Relaxed structures from a DFT study of the reaction O-SiH2I* + H → O-SiH2* + HI (ligand's removal by a hydrogen atom; following O-H* + SiH2I2 → O-SiH2I* + HI; the grafted Si is bonded to one O of the surface) on α-cristobalite SiO2(101) with 4.9 single silanols per nm²

They can include metastable forms, forms that only their symmetry keeps from distorting, and reference structures, such as a clean host or a free molecule. Many lattices were held, and may come from another functional. Learned potentials proposed many of the starting structures, and made any amorphous part.

A slab (18 H, 1 I, 64 O and 33 Si atoms, net moment 1 μB), relaxed in r2SCAN+rVV10 with the first 40 atoms held:
116
Lattice="12.8567 0 0 -2.0524 12.6918 0 0 0 25" pbc="T T F"
H 7.08 2.814 6
H 3.353 5.987 6
H -0.375 9.16 6
H 8.755 12.333 6
H 1.73 0.184 6.474
H 10.859 3.357 6.474
H 7.132 6.53 6.474
H 3.405 9.703 6.474
O 5.86 1.102 7.332
O 2.133 4.275 7.332
O 11.262 7.448 7.332
O 7.535 10.621 7.332
Si 6.589 2.542 7.355
Si 2.862 5.715 7.355
Si -0.866 8.888 7.355
Si 8.264 12.061 7.355
Si 2.254 0.294 7.843
O 9.266 0.518 7.774
Si 11.383 3.467 7.843
O 5.539 3.691 7.774
Si 7.656 6.64 7.843
O 1.812 6.864 7.774
Si 3.929 9.813 7.843
O 10.942 10.037 7.774
O 0 2.816 7.898
O 9.129 5.989 7.898
O 5.402 9.162 7.898
O 1.675 12.335 7.898
Si 5.232 0.017 8.345
O 2.383 1.84 8.29
Si 1.505 3.19 8.345
O 11.512 5.013 8.29
Si 10.634 6.363 8.345
O 7.785 8.186 8.29
Si 6.907 9.536 8.345
O 4.058 11.358 8.29
O 7.806 2.577 8.414
O 4.078 5.75 8.414
O 0.351 8.923 8.414
O 9.48 12.096 8.414
Si 10.775 11.237 8.849
Si 9.109 1.722 8.851
O 10.41 2.678 8.865
Si 5.379 4.892 8.853
O 6.68 5.849 8.865
Si 1.651 8.065 8.856
O 2.953 9.022 8.866
O -0.773 12.186 8.869
O 5.244 0.63 9.843
O 1.533 3.835 9.821
O 10.671 7.019 9.816
O 6.92 10.17 9.828
O 5.194 4.303 10.346
O 10.519 10.661 10.335
O 8.943 1.155 10.353
O 1.463 7.497 10.359
O 0.128 2.131 11.235
O 9.196 5.35 11.196
Si 9.987 6.762 11.248
Si 4.596 0.405 11.304
Si 0.874 3.569 11.264
O 5.443 8.55 11.281
Si 6.258 9.949 11.28
O 1.743 11.687 11.3
O 3.597 1.626 11.646
O -0.171 4.755 11.6
O 8.965 7.964 11.582
O 5.274 11.187 11.605
Si 9.434 1.391 11.88
Si 5.68 4.536 11.875
Si 1.925 7.686 11.902
Si 11.036 10.833 11.857
O -0.356 10.169 11.993
O 10.897 0.767 12.142
O 7.153 3.925 12.126
O 3.4 7.086 12.15
O 9.555 2.959 12.246
O 5.795 6.108 12.215
O 2.013 9.246 12.32
O -1.66 12.389 12.261
O 5.76 0.414 12.431
Si 12.456 1.1 12.379
O 2.035 3.616 12.388
Si 8.697 4.322 12.353
O 11.142 6.762 12.381
Si 4.947 7.472 12.394
O 7.43 9.953 12.395
Si 1.153 10.613 12.357
Si -0.401 5.887 12.739
Si 8.734 9.068 12.747
O 8.366 0.641 12.829
Si 3.361 2.772 12.773
O 4.637 3.764 12.84
O 0.875 6.876 12.833
O 10.014 10.056 12.844
Si 5.074 12.305 12.757
O -0.151 1.779 13.839
O 8.924 5.035 13.804
O 1.269 11.359 13.798
O 5.16 8.084 13.884
H 0.761 1.749 14.167
O 2.985 2.12 14.212
H 9.828 4.982 14.15
O -0.767 5.174 14.158
H 8.688 7.405 14.248
H 6.078 8.162 14.182
O 8.39 8.319 14.151
O 4.962 11.574 14.188
H -0.375 4.311 14.337
H 3.584 1.481 14.623
H 0.992 10.895 14.592
H 3.225 9.977 15.211
Si 4.239 11 15.51
H 5.262 10.524 16.457
I 5.106 0.179 16.645
H 3.295 1.741 17.397

A slab (17 H, 64 O and 33 Si atoms, net moment 1 μB), relaxed in r2SCAN+rVV10 with the first 40 atoms held:
114
Lattice="12.8567 0 0 -2.0524 12.6918 0 0 0 25" pbc="T T F"
H 7.08 2.814 6
H 3.353 5.987 6
H -0.375 9.16 6
H 8.755 12.333 6
H 1.73 0.184 6.474
H 10.859 3.357 6.474
H 7.132 6.53 6.474
H 3.405 9.703 6.474
O 5.86 1.102 7.332
O 2.133 4.275 7.332
O 11.262 7.448 7.332
O 7.535 10.621 7.332
Si 6.589 2.542 7.355
Si 2.862 5.715 7.355
Si -0.866 8.888 7.355
Si 8.264 12.061 7.355
Si 2.254 0.294 7.843
O 9.266 0.518 7.774
Si 11.383 3.467 7.843
O 5.539 3.691 7.774
Si 7.656 6.64 7.843
O 1.812 6.864 7.774
Si 3.929 9.813 7.843
O 10.942 10.037 7.774
O 0 2.816 7.898
O 9.129 5.989 7.898
O 5.402 9.162 7.898
O 1.675 12.335 7.898
Si 5.232 0.017 8.345
O 2.383 1.84 8.29
Si 1.505 3.19 8.345
O 11.512 5.013 8.29
Si 10.634 6.363 8.345
O 7.785 8.186 8.29
Si 6.907 9.536 8.345
O 4.058 11.358 8.29
O 7.806 2.577 8.414
O 4.078 5.75 8.414
O 0.351 8.923 8.414
O 9.48 12.096 8.414
Si 9.109 1.722 8.848
Si 5.378 4.887 8.846
O 10.409 2.68 8.862
O 6.675 5.85 8.865
Si 1.653 8.065 8.857
O 2.954 9.023 8.866
Si 10.778 11.239 8.853
O -0.772 12.19 8.866
O 5.253 0.66 9.822
O 1.539 3.851 9.815
O 10.675 7.028 9.812
O 6.867 10.146 9.845
O 8.953 1.152 10.349
O 5.198 4.24 10.315
O 1.486 7.502 10.365
O 10.553 10.679 10.351
O 0.121 2.176 11.233
O 9.138 5.432 11.201
Si 9.976 6.815 11.244
Si 4.602 0.456 11.279
Si 0.874 3.609 11.259
Si 6.26 10.021 11.338
O 1.781 11.721 11.303
O 5.44 8.628 11.474
O 3.565 1.659 11.583
O -0.163 4.804 11.582
O 8.994 8.052 11.562
O 5.316 11.295 11.66
Si 5.692 4.503 11.833
Si 9.455 1.449 11.861
Si 1.941 7.699 11.91
Si 11.081 10.88 11.87
O -0.301 10.248 12.019
O 10.903 0.8 12.144
O 9.612 3.03 12.15
O 7.164 3.903 12.112
O 5.815 6.092 12.07
O 3.405 7.079 12.191
Si 8.699 4.349 12.329
O 2.056 9.264 12.309
O -1.641 12.442 12.259
O 5.771 0.551 12.39
Si 12.459 1.143 12.379
O 2.036 3.656 12.386
O 11.128 6.788 12.383
Si 4.963 7.411 12.435
O 7.486 10.058 12.395
Si 1.22 10.644 12.377
Si 3.355 2.784 12.733
Si -0.407 5.921 12.733
Si 8.767 9.141 12.743
O 8.369 0.782 12.847
O 4.637 3.77 12.818
O 0.864 6.919 12.835
Si 5.073 12.449 12.786
O 10.069 10.096 12.863
O -0.15 1.832 13.835
O 8.923 5.007 13.804
O 1.361 11.329 13.848
O 5.221 7.708 14.024
H 9.829 4.956 14.144
O -0.766 5.191 14.145
O 8.386 8.372 14.129
H 0.76 1.79 14.165
O 3.002 2.069 14.154
H -0.379 4.322 14.309
H 8.838 7.539 14.31
H 6.157 7.754 14.276
O 4.864 11.829 14.262
H 3.461 1.247 14.365
H 1.866 10.845 14.512
Si 4.763 10.233 14.697
H 3.438 9.991 15.353
H 5.827 9.944 15.689

A slab (17 H, 64 O and 33 Si atoms, net moment 1 μB), relaxed in r2SCAN+rVV10 with the first 40 atoms held:
114
Lattice="12.8567 0 0 -2.0524 12.6918 0 0 0 25" pbc="T T F"
H 7.08 2.814 6
H 3.353 5.987 6
H -0.375 9.16 6
H 8.755 12.333 6
H 1.73 0.184 6.474
H 10.859 3.357 6.474
H 7.132 6.53 6.474
H 3.405 9.703 6.474
O 5.86 1.102 7.332
O 2.133 4.275 7.332
O 11.262 7.448 7.332
O 7.535 10.621 7.332
Si 6.589 2.542 7.355
Si 2.862 5.715 7.355
Si -0.866 8.888 7.355
Si 8.264 12.061 7.355
Si 2.254 0.294 7.843
O 9.266 0.518 7.774
Si 11.383 3.467 7.843
O 5.539 3.691 7.774
Si 7.656 6.64 7.843
O 1.812 6.864 7.774
Si 3.929 9.813 7.843
O 10.942 10.037 7.774
O 0 2.816 7.898
O 9.129 5.989 7.898
O 5.402 9.162 7.898
O 1.675 12.335 7.898
Si 5.232 0.017 8.345
O 2.383 1.84 8.29
Si 1.505 3.19 8.345
O 11.512 5.013 8.29
Si 10.634 6.363 8.345
O 7.785 8.186 8.29
Si 6.907 9.536 8.345
O 4.058 11.358 8.29
O 7.806 2.577 8.414
O 4.078 5.75 8.414
O 0.351 8.923 8.414
O 9.48 12.096 8.414
Si 9.109 1.722 8.85
Si 10.776 11.238 8.85
O 10.41 2.678 8.865
Si 5.379 4.891 8.852
O 6.68 5.849 8.865
Si 1.651 8.066 8.856
O 2.953 9.022 8.867
O -0.772 12.188 8.868
O 5.257 0.628 9.841
O 1.536 3.837 9.821
O 10.671 7.017 9.816
O 6.908 10.17 9.83
O 5.193 4.296 10.343
O 10.532 10.665 10.34
O 8.94 1.154 10.351
O 1.454 7.503 10.359
O 0.126 2.135 11.231
O 9.187 5.355 11.197
Si 9.984 6.764 11.247
Si 4.604 0.405 11.296
Si 0.873 3.572 11.262
O 5.446 8.548 11.293
Si 6.256 9.95 11.289
O 1.743 11.692 11.302
O 3.595 1.626 11.614
O -0.17 4.759 11.598
O 8.968 7.97 11.581
O 5.27 11.183 11.633
Si 9.43 1.394 11.877
Si 5.676 4.529 11.873
Si 1.924 7.683 11.901
Si 11.044 10.842 11.863
O -0.344 10.188 12.01
O 10.893 0.768 12.137
O 7.149 3.919 12.128
O 3.396 7.074 12.132
O 9.556 2.963 12.238
O 5.79 6.101 12.21
O 2.018 9.243 12.327
O -1.659 12.399 12.267
O 5.757 0.424 12.432
Si 12.449 1.106 12.375
O 2.034 3.616 12.389
Si 8.693 4.322 12.351
O 11.139 6.761 12.381
Si 4.94 7.463 12.395
O 7.436 9.957 12.396
Si 1.171 10.615 12.363
Si 3.358 2.759 12.75
Si -0.404 5.888 12.739
Si 8.74 9.073 12.748
O 8.363 0.65 12.829
O 4.629 3.754 12.837
O 0.871 6.878 12.834
O 10.02 10.063 12.844
Si 5.069 12.311 12.778
O -0.164 1.796 13.833
O 8.921 5.03 13.805
O 1.307 11.349 13.816
O 5.124 8.055 13.891
H 9.828 4.985 14.145
H 0.75 1.77 14.155
O 2.998 2.052 14.173
O -0.769 5.168 14.155
H 8.689 7.406 14.243
H 6.03 8.187 14.202
O 8.408 8.326 14.155
O 4.945 11.616 14.219
H -0.395 4.294 14.318
H 3.456 1.232 14.391
H 1.29 10.791 14.599
H 3.371 9.997 15.431
Si 4.192 11.227 15.613
H 5.227 11.004 16.656

A slab (17 H, 64 O and 33 Si atoms, net moment 1 μB), relaxed in r2SCAN+rVV10 with the first 40 atoms held:
114
Lattice="12.8567 0 0 -2.0524 12.6918 0 0 0 25" pbc="T T F"
H 7.08 2.814 6
H 3.353 5.987 6
H -0.375 9.16 6
H 8.755 12.333 6
H 1.73 0.184 6.474
H 10.859 3.357 6.474
H 7.132 6.53 6.474
H 3.405 9.703 6.474
O 5.86 1.102 7.332
O 2.133 4.275 7.332
O 11.262 7.448 7.332
O 7.535 10.621 7.332
Si 6.589 2.542 7.355
Si 2.862 5.715 7.355
Si -0.866 8.888 7.355
Si 8.264 12.061 7.355
Si 2.254 0.294 7.843
O 9.266 0.518 7.774
Si 11.383 3.467 7.843
O 5.539 3.691 7.774
Si 7.656 6.64 7.843
O 1.812 6.864 7.774
Si 3.929 9.813 7.843
O 10.942 10.037 7.774
O 0 2.816 7.898
O 9.129 5.989 7.898
O 5.402 9.162 7.898
O 1.675 12.335 7.898
Si 5.232 0.017 8.345
O 2.383 1.84 8.29
Si 1.505 3.19 8.345
O 11.512 5.013 8.29
Si 10.634 6.363 8.345
O 7.785 8.186 8.29
Si 6.907 9.536 8.345
O 4.058 11.358 8.29
O 7.806 2.577 8.414
O 4.078 5.75 8.414
O 0.351 8.923 8.414
O 9.48 12.096 8.414
Si 10.776 11.238 8.85
Si 9.109 1.722 8.85
O 10.41 2.678 8.865
Si 5.378 4.891 8.853
O 6.68 5.848 8.866
Si 1.651 8.066 8.856
O 2.954 9.022 8.867
O -0.772 12.188 8.868
O 5.261 0.63 9.839
O 1.535 3.834 9.823
O 10.669 7.015 9.818
O 6.908 10.168 9.831
O 5.19 4.297 10.344
O 10.528 10.666 10.339
O 8.938 1.154 10.352
O 1.456 7.508 10.363
O 0.117 2.135 11.23
O 9.183 5.354 11.2
Si 9.981 6.762 11.249
Si 4.6 0.4 11.289
Si 0.87 3.57 11.263
O 5.448 8.543 11.293
Si 6.255 9.947 11.288
O 1.737 11.688 11.282
O 3.589 1.62 11.606
O -0.169 4.76 11.598
O 8.967 7.97 11.582
O 5.266 11.178 11.629
Si 9.423 1.392 11.879
Si 5.669 4.525 11.876
Si 1.92 7.689 11.906
Si 11.039 10.844 11.863
O -0.349 10.192 12.008
O 10.886 0.767 12.142
O 7.143 3.917 12.129
O 3.393 7.083 12.143
O 9.548 2.961 12.242
O 5.781 6.095 12.22
O 2.013 9.249 12.336
O -1.665 12.402 12.268
O 5.748 0.414 12.431
Si 12.442 1.108 12.376
O 2.03 3.607 12.392
Si 8.686 4.321 12.353
O 11.136 6.758 12.384
Si 4.94 7.464 12.399
O 7.433 9.957 12.397
Si 1.166 10.622 12.357
Si 3.354 2.747 12.748
Si -0.405 5.887 12.741
Si 8.738 9.073 12.749
O 8.353 0.646 12.828
O 4.623 3.745 12.836
O 0.867 6.882 12.836
O 10.016 10.063 12.844
Si 5.062 12.305 12.775
O -0.169 1.799 13.833
O 8.912 5.03 13.807
O 1.299 11.376 13.801
O 5.134 8.061 13.893
H 9.817 4.983 14.15
H 0.745 1.773 14.154
O 3.001 2.026 14.167
O -0.765 5.165 14.157
H 8.689 7.408 14.248
H 6.044 8.178 14.202
O 8.404 8.327 14.156
O 4.939 11.607 14.215
H 3.418 1.173 14.341
H -0.402 4.284 14.31
H 1.36 10.822 14.585
H 3.281 9.974 15.31
Si 4.219 11.1 15.587
H 5.273 10.662 16.537
